Relaxed surfaces of W2C (P-31m)

Miller indices refer to the conventional cell with roughly a = 5.3 Å, c = 4.8 Å. A slab's termination, or an adsorbate's site, needn't be the most stable one. Unless it was free, the lattice is the bulk crystal's, which may come from another functional.

A (11-21) slab with O added as an adsorbate (24 C, 1 O and 48 W atoms), relaxed in RPBE with the first 47 atoms held:
73
Lattice="7.1186 0 0 -2.5606 14.005 0 0 0 23.9675" pbc="T T F"
C 7.101 0.012 6.339
C 2.305 6.027 7.048
C -0.944 10.618 7.006
C 1.01 13.009 7.029
C 0.324 3.689 7.067
W -1.137 12.787 7.185
W 3.247 1.065 7.342
W 5.364 3.662 7.322
W 0.143 5.839 7.313
W 1.973 8.063 7.308
W 4.105 10.563 7.319
W 0.602 1.593 7.425
W 3.108 13.114 7.419
W 4.397 6.141 7.519
W -0.68 8.556 7.512
W 1.072 10.951 7.519
W 2.35 3.991 7.553
C 3.864 2.728 8.404
C 2.576 9.707 8.411
W -1.104 10.823 9.349
W 5.303 1.511 9.442
W 0.171 3.806 9.392
W 2.113 6.151 9.395
W 4.03 8.511 9.418
W 0.844 13.149 9.351
C 0.323 1.68 9.5
C 4.247 6.38 9.531
C -0.952 8.682 9.521
C 2.962 13.379 9.494
W -2.045 13.569 9.728
W 2.437 1.983 9.808
W 4.318 4.246 9.805
W -0.755 6.567 9.781
W 1.157 8.976 9.791
W 3.06 11.254 9.79
C -0.619 12.389 10.709
C 0.67 5.373 10.758
W 0.175 1.774 11.659
W 2.097 4.194 11.739
W 4.11 6.509 11.678
W -1.105 8.786 11.676
W 0.806 11.195 11.687
W 2.851 13.516 11.662
C 1.003 9.08 11.946
C 2.923 11.382 11.936
C 2.289 2.078 11.968
C 4.208 4.383 11.974
W 4.436 2.241 12.063
W -0.805 4.631 12.095
W 1.157 6.937 12.118
W 3.141 9.249 12.057
W -2.055 11.61 12.072
W -0.131 13.964 12.051
C 5.908 1.001 13.035
C 4.593 8.053 13.065
W -1.023 6.79 13.936
W 2.779 11.65 13.938
W -2.238 13.732 13.854
W 1.946 2.167 14.021
W 4.038 4.667 14.037
W 0.746 9.199 13.955
W -0.031 11.926 14.149
W 3.063 7.19 14.157
W 5.216 9.693 14.162
W 4.428 0.242 14.29
W 6.345 2.588 14.293
W 1.166 4.943 14.27
C 2.343 0.062 14.36
C 6.152 4.705 14.396
C 4.898 11.721 14.408
C 0.994 7.119 14.451
C 2.64 3.704 15.101
O 5.282 1.513 15.552

A (11-21) slab with O added as an adsorbate (24 C, 1 O and 48 W atoms), relaxed in RPBE with the first 47 atoms held:
73
Lattice="7.1186 0 0 -2.5606 14.005 0 0 0 23.9675" pbc="T T F"
C 7.101 0.012 6.339
C 2.305 6.027 7.048
C -0.944 10.618 7.006
C 1.01 13.009 7.029
C 0.324 3.689 7.067
W -1.137 12.787 7.185
W 3.247 1.065 7.342
W 5.364 3.662 7.322
W 0.143 5.839 7.313
W 1.973 8.063 7.308
W 4.105 10.563 7.319
W 0.602 1.593 7.425
W 3.108 13.114 7.419
W 4.397 6.141 7.519
W -0.68 8.556 7.512
W 1.072 10.951 7.519
W 2.35 3.991 7.553
C 3.864 2.728 8.404
C 2.576 9.707 8.411
W -1.104 10.823 9.349
W 5.303 1.511 9.442
W 0.171 3.806 9.392
W 2.113 6.151 9.395
W 4.03 8.511 9.418
W 0.844 13.149 9.351
C 0.323 1.68 9.5
C 4.247 6.38 9.531
C -0.952 8.682 9.521
C 2.962 13.379 9.494
W -2.045 13.569 9.728
W 2.437 1.983 9.808
W 4.318 4.246 9.805
W -0.755 6.567 9.781
W 1.157 8.976 9.791
W 3.06 11.254 9.79
C -0.619 12.389 10.709
C 0.67 5.373 10.758
W 0.175 1.774 11.659
W 2.097 4.194 11.739
W 4.11 6.509 11.678
W -1.105 8.786 11.676
W 0.806 11.195 11.687
W 2.851 13.516 11.662
C 1.003 9.08 11.946
C 2.923 11.382 11.936
C 2.289 2.078 11.968
C 4.208 4.383 11.974
W 4.418 2.248 12.03
W 3.148 9.252 12.042
W -0.794 4.617 12.115
W 1.163 6.946 12.111
W -2.061 11.61 12.076
W -0.127 13.953 12.085
C 5.857 1.052 13.044
C 4.591 8.048 13.041
W -1.031 6.812 13.946
W -2.334 13.803 13.923
W 1.987 2.182 14.041
W 4.055 4.655 14.05
W 0.693 9.183 13.982
W 2.767 11.671 13.971
W 4.349 0.162 14.137
W 6.46 2.695 14.136
W 3.083 7.194 14.149
W 5.164 9.684 14.147
W -0.128 11.953 14.201
W 1.181 4.979 14.278
C 2.264 0.091 14.392
C 6.153 4.758 14.44
C 0.996 7.141 14.437
C 4.84 11.749 14.386
C 2.621 3.75 15.13
O 1.332 10.768 15.133

A (11-21) slab with CO added as an adsorbate (25 C, 1 O and 48 W atoms), relaxed in RPBE with the first 47 atoms held:
74
Lattice="7.1186 0 0 -2.5606 14.005 0 0 0 23.9675" pbc="T T F"
C 7.101 0.012 6.339
C 2.305 6.027 7.048
C -0.944 10.618 7.006
C 1.01 13.009 7.029
C 0.324 3.689 7.067
W -1.137 12.787 7.185
W 3.247 1.065 7.342
W 5.364 3.662 7.322
W 0.143 5.839 7.313
W 1.973 8.063 7.308
W 4.105 10.563 7.319
W 0.602 1.593 7.425
W 3.108 13.114 7.419
W 4.397 6.141 7.519
W -0.68 8.556 7.512
W 1.072 10.951 7.519
W 2.35 3.991 7.553
C 3.864 2.728 8.404
C 2.576 9.707 8.411
W -1.104 10.823 9.349
W 5.303 1.511 9.442
W 0.171 3.806 9.392
W 2.113 6.151 9.395
W 4.03 8.511 9.418
W 0.844 13.149 9.351
C 0.323 1.68 9.5
C 4.247 6.38 9.531
C -0.952 8.682 9.521
C 2.962 13.379 9.494
W -2.045 13.569 9.728
W 2.437 1.983 9.808
W 4.318 4.246 9.805
W -0.755 6.567 9.781
W 1.157 8.976 9.791
W 3.06 11.254 9.79
C -0.619 12.389 10.709
C 0.67 5.373 10.758
W 0.175 1.774 11.659
W 2.097 4.194 11.739
W 4.11 6.509 11.678
W -1.105 8.786 11.676
W 0.806 11.195 11.687
W 2.851 13.516 11.662
C 1.003 9.08 11.946
C 2.923 11.382 11.936
C 2.289 2.078 11.968
C 4.208 4.383 11.974
W 4.425 2.246 12.033
W -0.789 4.609 12.113
W 1.141 6.943 12.112
W 3.134 9.256 12.088
W -2.07 11.63 12.067
W -0.119 13.955 12.075
C 5.874 1.027 13.054
C 4.605 8.04 13.054
W -0.993 6.796 13.931
W -2.302 13.763 13.915
W 2.006 2.159 14.047
W 4.058 4.65 14.045
W 0.823 9.206 13.984
W 2.795 11.536 13.984
W 4.362 0.13 14.146
W 6.463 2.677 14.139
W -0.073 11.937 14.144
W 3.071 7.181 14.194
W 5.194 9.714 14.186
W 1.193 4.942 14.283
C 2.289 0.078 14.397
C 6.158 4.739 14.424
C 4.919 11.758 14.415
C 0.994 7.078 14.451
C 2.7 9.624 14.864
C 2.649 3.727 15.131
O 3.613 8.855 15.526

A (11-21) slab with CO added as an adsorbate (25 C, 1 O and 48 W atoms), relaxed in RPBE with the first 47 atoms held:
74
Lattice="7.1186 0 0 -2.5606 14.005 0 0 0 23.9675" pbc="T T F"
C 7.101 0.012 6.339
C 2.305 6.027 7.048
C -0.944 10.618 7.006
C 1.01 13.009 7.029
C 0.324 3.689 7.067
W -1.137 12.787 7.185
W 3.247 1.065 7.342
W 5.364 3.662 7.322
W 0.143 5.839 7.313
W 1.973 8.063 7.308
W 4.105 10.563 7.319
W 0.602 1.593 7.425
W 3.108 13.114 7.419
W 4.397 6.141 7.519
W -0.68 8.556 7.512
W 1.072 10.951 7.519
W 2.35 3.991 7.553
C 3.864 2.728 8.404
C 2.576 9.707 8.411
W -1.104 10.823 9.349
W 5.303 1.511 9.442
W 0.171 3.806 9.392
W 2.113 6.151 9.395
W 4.03 8.511 9.418
W 0.844 13.149 9.351
C 0.323 1.68 9.5
C 4.247 6.38 9.531
C -0.952 8.682 9.521
C 2.962 13.379 9.494
W -2.045 13.569 9.728
W 2.437 1.983 9.808
W 4.318 4.246 9.805
W -0.755 6.567 9.781
W 1.157 8.976 9.791
W 3.06 11.254 9.79
C -0.619 12.389 10.709
C 0.67 5.373 10.758
W 0.175 1.774 11.659
W 2.097 4.194 11.739
W 4.11 6.509 11.678
W -1.105 8.786 11.676
W 0.806 11.195 11.687
W 2.851 13.516 11.662
C 1.003 9.08 11.946
C 2.923 11.382 11.936
C 2.289 2.078 11.968
C 4.208 4.383 11.974
W 4.428 2.246 12.057
W -0.797 4.599 12.118
W 1.161 6.938 12.12
W 3.142 9.256 12.064
W -2.059 11.612 12.076
W -0.122 13.967 12.052
C 5.885 1.027 13.01
C 4.591 8.056 13.062
W -1.027 6.797 13.941
W 2.765 11.615 13.946
W -2.293 13.747 13.907
W 1.972 2.169 14.034
W 4.04 4.667 14.039
W 0.739 9.199 13.954
W -0.055 11.943 14.15
W 3.062 7.195 14.154
W 5.209 9.699 14.161
C 2.303 0.062 14.349
W 4.425 0.252 14.294
W 6.366 2.602 14.268
W 1.173 4.97 14.277
C 6.152 4.727 14.396
C 4.883 11.723 14.407
C 0.989 7.133 14.456
C 2.62 3.731 15.11
C 5.221 1.338 15.777
O 5.83 2.147 16.483

A (11-21) slab with CO added as an adsorbate (25 C, 1 O and 48 W atoms), relaxed in RPBE with the first 47 atoms held:
74
Lattice="7.1186 0 0 -2.5606 14.005 0 0 0 23.9675" pbc="T T F"
C 7.101 0.012 6.339
C 2.305 6.027 7.048
C -0.944 10.618 7.006
C 1.01 13.009 7.029
C 0.324 3.689 7.067
W -1.137 12.787 7.185
W 3.247 1.065 7.342
W 5.364 3.662 7.322
W 0.143 5.839 7.313
W 1.973 8.063 7.308
W 4.105 10.563 7.319
W 0.602 1.593 7.425
W 3.108 13.114 7.419
W 4.397 6.141 7.519
W -0.68 8.556 7.512
W 1.072 10.951 7.519
W 2.35 3.991 7.553
C 3.864 2.728 8.404
C 2.576 9.707 8.411
W -1.104 10.823 9.349
W 5.303 1.511 9.442
W 0.171 3.806 9.392
W 2.113 6.151 9.395
W 4.03 8.511 9.418
W 0.844 13.149 9.351
C 0.323 1.68 9.5
C 4.247 6.38 9.531
C -0.952 8.682 9.521
C 2.962 13.379 9.494
W -2.045 13.569 9.728
W 2.437 1.983 9.808
W 4.318 4.246 9.805
W -0.755 6.567 9.781
W 1.157 8.976 9.791
W 3.06 11.254 9.79
C -0.619 12.389 10.709
C 0.67 5.373 10.758
W 0.175 1.774 11.659
W 2.097 4.194 11.739
W 4.11 6.509 11.678
W -1.105 8.786 11.676
W 0.806 11.195 11.687
W 2.851 13.516 11.662
C 1.003 9.08 11.946
C 2.923 11.382 11.936
C 2.289 2.078 11.968
C 4.208 4.383 11.974
W 4.424 2.247 12.033
W -0.793 4.619 12.115
W 1.156 6.942 12.118
W 3.149 9.26 12.081
W -2.075 11.631 12.055
W -0.11 13.958 12.073
C 5.866 1.031 13.064
C 4.611 8.07 13.057
W -1.005 6.811 13.937
W 0.751 9.209 13.949
W 2.76 11.623 13.947
W -2.303 13.768 13.906
W 2.011 2.166 14.041
W 4.066 4.65 14.047
W 6.482 2.696 14.125
W -0.097 11.929 14.139
W 4.364 0.104 14.151
W 3.089 7.209 14.152
W 1.195 4.977 14.281
W 5.162 9.658 14.295
C 2.286 0.067 14.396
C 6.168 4.757 14.432
C 4.866 11.734 14.375
C 1.016 7.149 14.452
C 2.635 3.746 15.127
C 5.286 9.373 16.309
O 5.364 9.206 17.459

A (20-21) slab (18 C and 36 W atoms), relaxed in r2SCAN:
54
Lattice="5.2264 0 0 2.6132 10.5123 0 0 0 26.6544" pbc="T T F"
W 6.983 8.041 7.728
C 5.22 9.011 7.765
W 6.178 5.188 8.047
C 2.751 6.217 7.984
W 1.564 2.275 8.24
C 5.09 3.389 8.284
W 3.64 10.058 8.487
W 4.426 7.222 8.723
W 3.531 4.537 9.049
W 4.415 1.801 9.495
W 6.063 9.464 9.748
C 2.597 2.799 9.894
W 1.787 6.695 10.066
C 7.814 10.501 10.218
W 6.092 3.916 10.403
C 5.221 7.727 10.608
W 1.695 1.085 10.774
W 3.486 8.821 11.149
W 4.334 5.984 11.416
W 3.506 3.221 11.771
C 2.619 7.091 11.986
W 4.348 0.427 12.124
C 5.222 4.281 12.292
W 6.1 8.151 12.484
C 2.605 1.51 12.655
W 1.751 5.332 12.789
W 0.872 2.577 13.197
W 4.354 10.268 13.457
W 3.475 7.513 13.866
C 5.235 0.823 13.999
W 4.353 4.694 14.17
C 5.23 8.564 14.363
W 3.491 1.906 14.53
C 2.607 5.754 14.668
W 6.947 9.624 14.883
W 6.119 6.862 15.238
W 1.741 4.024 15.505
W 0.918 1.248 15.881
C 5.232 5.118 16.046
W 4.361 8.929 16.251
C 2.639 2.344 16.437
W 3.439 6.15 16.588
C 2.629 10.046 16.761
W 4.39 3.382 16.907
W 3.424 0.532 17.159
W 6.922 8.308 17.606
W 6.026 5.623 17.931
W 1.586 2.787 18.167
W 1.049 0.058 18.414
C 5.362 9.456 18.371
W 4.275 7.657 18.608
C 2.475 6.628 18.67
C 5.233 3.834 18.889
W 3.47 4.804 18.926

A (30-32) slab (27 C and 54 W atoms), relaxed in r2SCAN:
81
Lattice="5.2264 0 0 0 16.8669 0 0 0 26.2193" pbc="T T F"
W 4.294 9.138 7.615
C 2.474 10.011 7.7
W 3.558 11.847 7.699
C 0.13 12.877 7.792
W 4.356 14.71 7.751
C 2.597 15.67 7.909
W 0.94 11.078 8.602
W 1.813 13.782 8.637
W 1.023 16.638 8.75
W 1.554 2.482 8.84
W 1.854 8.288 8.785
C 5.091 3.615 9.038
W 0.894 5.458 8.986
C 2.706 6.4 9.042
C 0.032 9.261 9.327
W 4.363 7.385 9.847
W 3.504 4.639 9.928
W 3.522 10.33 9.916
W 4.395 13.091 9.915
W 3.428 15.891 9.932
W 4.401 1.89 10.034
C 5.189 16.86 10.52
C 2.595 2.82 10.55
C 2.602 14.059 10.57
W 1.686 1.015 11.215
W 0.849 3.835 11.196
W 1.748 6.642 11.178
W 0.954 9.427 11.172
W 1.724 12.229 11.158
W 0.864 15.086 11.239
C 5.216 7.631 11.809
C 2.632 10.443 11.841
C 0.008 13.265 11.859
W 4.352 5.803 12.394
W 4.384 11.42 12.443
W 4.337 0.203 12.473
W 3.484 3.013 12.488
W 3.522 8.639 12.537
W 3.482 14.261 12.478
C 2.59 1.197 13.122
C 0 4.003 13.11
C 2.637 6.809 13.097
W 1.742 4.992 13.731
W 0.889 7.803 13.746
W 1.744 10.612 13.742
W 1.704 16.234 13.683
W 0.874 2.202 13.826
W 0.842 13.452 13.776
C 0.01 0.375 14.411
C 5.219 11.608 14.361
C 2.594 14.43 14.378
W 3.479 1.364 15.041
W 4.377 4.17 15.023
W 3.541 6.991 15.004
W 4.363 9.786 14.98
W 4.273 15.445 15.048
W 3.502 12.644 15.062
C 2.624 10.814 15.649
C 2.632 5.186 15.669
C 0.038 8.012 15.699
W 0.825 6.116 16.185
W 1.722 3.367 16.292
W 1.799 8.982 16.288
W 0.831 11.782 16.304
W 1.705 14.543 16.303
W 0.864 0.62 16.372
C 5.195 15.612 16.892
C 2.52 1.606 17.178
W 4.333 2.548 17.233
C 0.135 4.39 17.182
W 3.672 5.523 17.379
W 3.372 16.584 17.434
W 4.203 8.235 17.469
W 3.413 11.09 17.582
W 4.287 13.795 17.618
C 2.63 9.202 18.31
C 5.097 11.996 18.427
W 0.871 10.163 18.469
W 1.668 13.026 18.52
C 2.753 14.861 18.519
W 0.933 15.735 18.604

A (21-32) slab (24 C and 48 W atoms), relaxed in r2SCAN with the first 27 atoms held:
72
Lattice="7.0584 0 0 -0.6814 11.4587 0 0 0 25.6191" pbc="T T F"
C 4.783 7.998 10.849
W 4.628 5.901 11.09
W -0.178 7.818 11.072
C 0 0 11.311
W 1.749 5.558 11.533
W 6.555 3.641 11.551
C 1.594 3.461 11.774
W 1.432 1.363 12.007
W 3.691 3.29 12.004
C 3.529 1.192 12.237
W 5.626 1.012 12.459
W 2.693 10.553 12.478
C 5.123 4.653 12.699
W 4.62 8.293 12.939
W -0.186 10.21 12.92
C -0.341 8.113 13.162
W 6.555 6.016 13.394
W 1.756 7.942 13.391
C 1.594 5.844 13.624
W 3.691 5.664 13.847
W 1.439 3.747 13.865
C 3.188 9.305 14.087
W 3.367 1.487 14.326
W 5.619 3.404 14.308
C 5.464 1.307 14.549
W 0.503 1.136 14.779
W 4.62 10.668 14.782
C 6.761 0.874 7.366
W -0.151 2.874 7.611
W 4.673 1.033 7.694
C 0.957 10.092 7.841
W 1.719 0.714 8.028
W 5.842 10.339 8.071
C 3.144 2.257 8.32
W 3.025 10.052 8.358
W 0.602 8.191 8.517
C 4.785 5.629 8.719
W 5.013 7.721 8.839
W 2.75 5.725 9.006
W 4.581 3.566 9.197
W -0.273 5.441 9.28
C 6.708 3.35 9.512
W 1.794 3.204 9.639
W 6.519 1.24 9.705
C 1.235 6.79 9.891
W 3.677 0.911 10.145
W 0.755 10.463 10.134
C 2.852 10.265 10.37
W 2.68 8.154 10.644
W 4.954 10.114 10.632
C -0.356 10.495 15.041
W 1.728 10.281 15.248
W -0.488 8.386 15.255
C 1.949 2.529 15.484
W 3.685 8.067 15.696
W 1.389 6.106 15.755
C 3.531 5.955 15.877
W 3.454 3.861 16.118
W 5.64 5.73 16.196
W 0.462 3.599 16.395
W 5.239 1.591 16.637
C 5.469 3.685 16.655
W 2.543 1.121 16.845
C 0.041 6.994 17.088
W -0.546 10.695 17.13
W 1.434 8.551 17.383
W 3.664 10.391 17.434
C 1.538 10.649 17.527
W 5.564 8.205 17.666
W 3.307 6.377 17.786
C 5.745 0.272 18.049
C 3.452 8.369 18.038

A (21-32) slab (24 C and 48 W atoms), relaxed in r2SCAN with the first 26 atoms held:
72
Lattice="7.0584 0 0 -0.6814 11.4587 0 0 0 25.8215" pbc="T T F"
W 1.439 3.747 11.072
W 3.691 5.664 11.053
C 3.188 9.305 11.293
W 3.367 1.487 11.533
W 5.619 3.404 11.514
C 5.464 1.307 11.755
W 0.503 1.136 11.985
W 4.62 10.668 11.988
C -0.341 10.497 12.218
W 1.756 10.317 12.441
W -0.496 8.4 12.459
C 1.935 2.499 12.68
W 1.432 6.14 12.92
W 3.684 8.057 12.901
C 3.529 5.959 13.143
W 3.367 3.862 13.375
W 5.626 5.788 13.373
C 5.464 3.691 13.605
W 5.309 1.594 13.847
W 0.503 3.511 13.828
C 0 7.151 14.068
W 2.431 1.25 14.289
W -0.503 10.792 14.308
C 1.594 10.612 14.53
W 1.432 8.514 14.763
W 3.691 10.441 14.76
C 2.865 10.115 7.492
C 4.826 7.94 7.832
W 0.83 10.269 7.766
W 4.825 10.001 8.014
W 2.665 8.089 8.084
C 6.996 0.073 8.34
W -0.162 7.883 8.349
W 4.519 6.009 8.484
C 1.618 3.426 8.721
W 1.839 5.538 8.823
W 6.641 3.58 9.016
C 3.558 1.203 9.33
W 1.434 1.371 9.306
W 3.61 3.246 9.317
W 5.642 1.043 9.657
W 2.731 10.612 9.652
C 5.106 4.639 9.878
W 4.62 8.279 10.131
W -0.193 10.206 10.152
C -0.332 8.103 10.356
W 6.563 5.997 10.617
W 1.771 7.949 10.638
C 1.597 5.849 10.812
C 3.524 8.331 15.018
W 5.622 8.137 15.249
W 3.447 6.215 15.253
C 5.79 0.392 15.487
W 5.318 4.019 15.681
W 0.505 5.925 15.691
C 0.379 3.816 15.918
W 0.259 1.712 16.082
W 2.457 3.578 16.122
W 4.332 1.512 16.508
C 2.268 1.526 16.606
W 1.373 10.89 16.621
W 5.738 10.431 16.826
C 3.877 4.919 16.992
W 3.35 8.562 17.097
W 0.486 8.26 17.41
W 5.343 6.413 17.469
C 5.412 8.5 17.537
W 2.345 6.097 17.694
W 0.074 4.246 17.867
C 1.906 9.583 18.033
C 0.293 6.262 18.083
W 4.719 3.5 18.173

A (2-1-12) slab (18 C and 36 W atoms), relaxed in r2SCAN:
54
Lattice="7.0584 0 0 0 9.0524 0 0 0 26.4748" pbc="T T F"
W 0.263 0 7.713
C 4.024 0 8.564
C 0.36 1.727 8.702
C 0.36 7.325 8.702
W 2.475 1.387 8.824
W 2.475 7.666 8.824
W 5.364 1.457 9.248
W 5.364 7.595 9.248
W 5.194 4.526 9.311
W 0.513 0 10.334
W 0.531 3.002 10.31
W 0.531 6.051 10.31
C 1.925 4.526 10.454
C 5.474 3.042 10.627
C 5.474 6.011 10.627
W 3.333 3.035 10.798
W 3.333 6.017 10.798
W 3.391 0 10.893
W 5.619 1.499 12.048
W 5.619 7.553 12.048
W 5.723 4.526 12.099
C 3.523 1.556 12.347
C 3.523 7.496 12.347
C 0.016 0 12.398
W 1.424 1.556 12.581
W 1.424 7.496 12.581
W 1.384 4.526 12.674
W 3.739 0 13.801
W 3.699 2.97 13.894
W 3.699 6.082 13.894
C 1.6 2.97 14.128
C 5.107 4.526 14.077
C 1.6 6.082 14.128
W 6.459 0 14.376
W 6.562 3.027 14.427
W 6.562 6.025 14.427
W 1.732 4.526 15.582
W 1.791 1.491 15.677
W 1.791 7.561 15.677
C 6.707 1.484 15.847
C 6.707 7.568 15.847
C 3.199 0 16.021
W 4.61 4.526 16.141
W 4.592 1.524 16.165
W 4.592 7.528 16.165
W 6.987 0 17.164
W 6.817 3.069 17.227
W 6.817 5.984 17.227
W 2.648 3.14 17.651
W 2.648 5.913 17.651
C 4.763 2.799 17.773
C 4.763 6.253 17.773
C 1.1 4.526 17.911
W 4.86 4.526 18.762

A (0001) slab (18 C and 36 W atoms), relaxed in r2SCAN:
54
Lattice="5.2264 0 0 0 9.0524 0 0 0 28.9719" pbc="T T F"
C 5.224 0 7.542
W 1.675 0 8.63
W 4.37 1.474 8.597
W 4.37 7.578 8.597
W 1.813 3.149 8.663
W 4.275 4.526 8.669
W 1.813 5.903 8.663
C 2.593 1.532 9.725
C 0.019 3.029 9.714
C 0.019 6.024 9.714
C 2.593 7.52 9.725
W 3.487 0 10.915
W 0.846 1.496 10.919
W 3.486 3.034 10.947
W 0.899 4.526 10.949
W 3.486 6.018 10.947
W 0.846 7.557 10.919
C 5.218 0 12.118
C 2.624 4.526 12.145
W 1.757 0 13.261
W 4.347 1.521 13.266
W 1.734 3.001 13.275
W 4.38 4.526 13.281
W 1.734 6.051 13.275
W 4.347 7.531 13.266
C 2.611 1.509 14.483
C 0.003 3.017 14.489
C 0.003 6.035 14.489
C 2.611 7.543 14.483
W 3.46 0 15.69
W 0.879 1.525 15.696
W 3.493 3.005 15.706
W 0.856 4.526 15.711
W 3.493 6.048 15.706
W 0.879 7.527 15.696
C 5.215 0 16.827
C 2.622 4.526 16.854
W 1.714 0 18.023
W 4.354 1.492 18.025
W 4.354 7.56 18.025
W 1.767 3.03 18.053
W 4.352 4.526 18.057
W 1.767 6.022 18.053
C 0.02 2.994 19.247
C 0.02 6.058 19.247
C 2.594 1.498 19.258
C 2.594 7.555 19.258
W 3.565 0 20.303
W 0.8 1.377 20.309
W 0.939 4.526 20.342
W 0.8 7.675 20.309
W 3.47 3.052 20.375
W 3.47 6 20.375
C 2.615 4.526 21.43

A (2-1-11) slab (30 C and 60 W atoms), relaxed in r2SCAN:
90
Lattice="9.0524 0 0 0 10.8322 0 0 0 26.1845" pbc="T T F"
C 2.959 2.037 7.535
C 1.567 7.453 7.535
C 0.011 0.002 8.257
C 4.515 5.418 8.257
W 3.093 3.843 8.429
W 1.433 9.259 8.429
W 8.9 4.219 8.485
W 4.678 9.635 8.485
W 5.906 3.853 8.562
W 7.672 9.269 8.562
W 4.51 1.478 8.712
W 0.016 6.894 8.712
W 1.526 1.42 8.761
W 3.001 6.836 8.761
W 7.469 1.26 8.865
W 6.11 6.676 8.865
C 7.563 3.241 9.619
C 1.424 3.364 9.573
C 6.016 8.657 9.619
C 3.102 8.78 9.573
W 4.549 5.183 10.581
W 1.535 5.264 10.571
W 7.53 5.257 10.622
W 9.03 10.599 10.581
W 2.991 10.68 10.571
W 6.048 10.673 10.622
C 4.517 1.289 10.776
C 0.009 6.705 10.776
W 9.04 2.642 10.953
W 2.977 2.727 10.992
W 6.036 2.709 11.04
W 1.55 8.143 10.992
W 4.538 8.058 10.953
W 7.543 8.125 11.04
C 3.025 4.606 11.937
C 1.502 10.022 11.937
C 6.043 4.602 11.969
C 7.536 10.018 11.969
W 4.527 1.043 12.886
W 1.5 1.087 12.887
W 7.547 1.071 12.938
W 0 6.459 12.886
W 3.026 6.503 12.887
W 6.031 6.487 12.938
C 0 2.522 13.092
C 4.526 7.938 13.092
W 1.505 3.972 13.247
W 3.021 9.388 13.247
W 4.526 4 13.298
W 7.552 3.956 13.297
W 0 9.416 13.298
W 6.026 9.372 13.297
C 3.01 0.442 14.216
C 6.028 0.438 14.248
C 1.517 5.858 14.216
C 7.551 5.854 14.248
W 3.017 2.335 15.144
W 1.509 7.751 15.144
W 6.076 2.317 15.192
W 0.012 2.401 15.231
W 7.503 7.733 15.192
W 4.514 7.817 15.231
C 4.535 3.754 15.409
C 9.044 9.17 15.409
W 3.004 5.203 15.563
W 6.061 5.195 15.614
W 0.022 5.277 15.603
W 1.522 10.619 15.563
W 7.517 10.611 15.614
W 4.504 10.693 15.603
C 7.628 1.679 16.611
C 1.49 1.803 16.566
C 5.95 7.095 16.611
C 3.036 7.219 16.566
W 1.584 3.784 17.32
W 2.943 9.2 17.32
W 7.527 3.624 17.423
W 6.052 9.04 17.423
W 4.543 3.565 17.472
W 9.036 8.982 17.472
W 3.146 1.191 17.622
W 1.38 6.607 17.622
W 0.152 0.824 17.699
W 4.374 6.24 17.699
W 5.96 1.201 17.756
W 7.619 6.617 17.756
C 9.041 5.042 17.927
C 4.538 10.458 17.927
C 6.093 3.007 18.65
C 7.485 8.423 18.65
